Relaxed surfaces of HfSe5 (Cmcm)

Miller indices refer to the conventional cell with roughly a = 3.7 Å, b = 14.5 Å, c = 12.4 Å. A slab's termination, or an adsorbate's site, needn't be the most stable one. Unless it was free, the lattice is the bulk crystal's, which may come from another functional.

A (010) slab (2 Hf and 10 Se atoms), relaxed in RPBE:
12
Lattice="3.6794 0 0 0 12.2971 0 0 0 20.2041" pbc="T T F"
Se 0 8.02 7.387
Se 0 10.425 7.387
Hf 1.84 9.223 9.019
Se 1.84 3.074 9.13
Se 0 0.774 9.664
Se 0 5.375 9.664
Se 1.84 6.923 10.54
Se 1.84 11.523 10.54
Se 0 9.223 11.074
Hf 0 3.074 11.185
Se 1.84 1.872 12.817
Se 1.84 4.277 12.817

A (010) slab with N added as an adsorbate (4 Hf, 1 N and 20 Se atoms, net moment 0.7 μB), relaxed in RPBE with the first 12 atoms held:
25
Lattice="7.3589 0 0 0 12.2971 0 0 0 20.2041" pbc="T T F"
Se 0 8.02 6.137
Se 3.679 8.02 6.137
Se 0 10.425 6.137
Se 3.679 10.425 6.137
Hf 1.84 9.223 7.769
Hf 5.519 9.223 7.769
Se 1.84 3.074 7.88
Se 5.519 3.074 7.88
Se 0 0.774 8.414
Se 3.679 0.774 8.414
Se 0 5.375 8.414
Se 3.679 5.375 8.414
Se 1.84 6.932 9.3
Se 5.513 6.949 9.264
Se 1.839 11.511 9.302
Se 5.515 11.496 9.265
Se 0.002 9.226 9.828
Se 3.679 9.219 9.827
Hf 7.344 3.076 9.982
Hf 3.74 3.076 10.053
Se 5.56 1.546 11.462
Se 5.564 4.604 11.463
Se 1.814 1.886 11.621
Se 1.815 4.278 11.616
N 4.695 3.075 12.187

A (010) slab with N added as an adsorbate (4 Hf, 1 N and 20 Se atoms), relaxed in RPBE with the first 12 atoms held:
25
Lattice="7.3589 0 0 0 12.2971 0 0 0 20.2041" pbc="T T F"
Se 0 8.02 6.137
Se 3.679 8.02 6.137
Se 0 10.425 6.137
Se 3.679 10.425 6.137
Hf 1.84 9.223 7.769
Hf 5.519 9.223 7.769
Se 1.84 3.074 7.88
Se 5.519 3.074 7.88
Se 0 0.774 8.414
Se 3.679 0.774 8.414
Se 0 5.375 8.414
Se 3.679 5.375 8.414
Se 1.841 11.582 9.228
Se 5.517 6.907 9.297
Se 5.52 11.364 9.395
N 1.838 8.108 9.521
Hf 3.681 3.031 9.927
Hf 7.357 3.03 9.928
Se 3.799 9.491 9.881
Se 7.24 9.494 9.881
Se 1.834 6.446 9.954
Se 1.84 1.633 11.423
Se 5.519 4.291 11.525
Se 5.519 1.887 11.606
Se 1.84 4.011 11.757
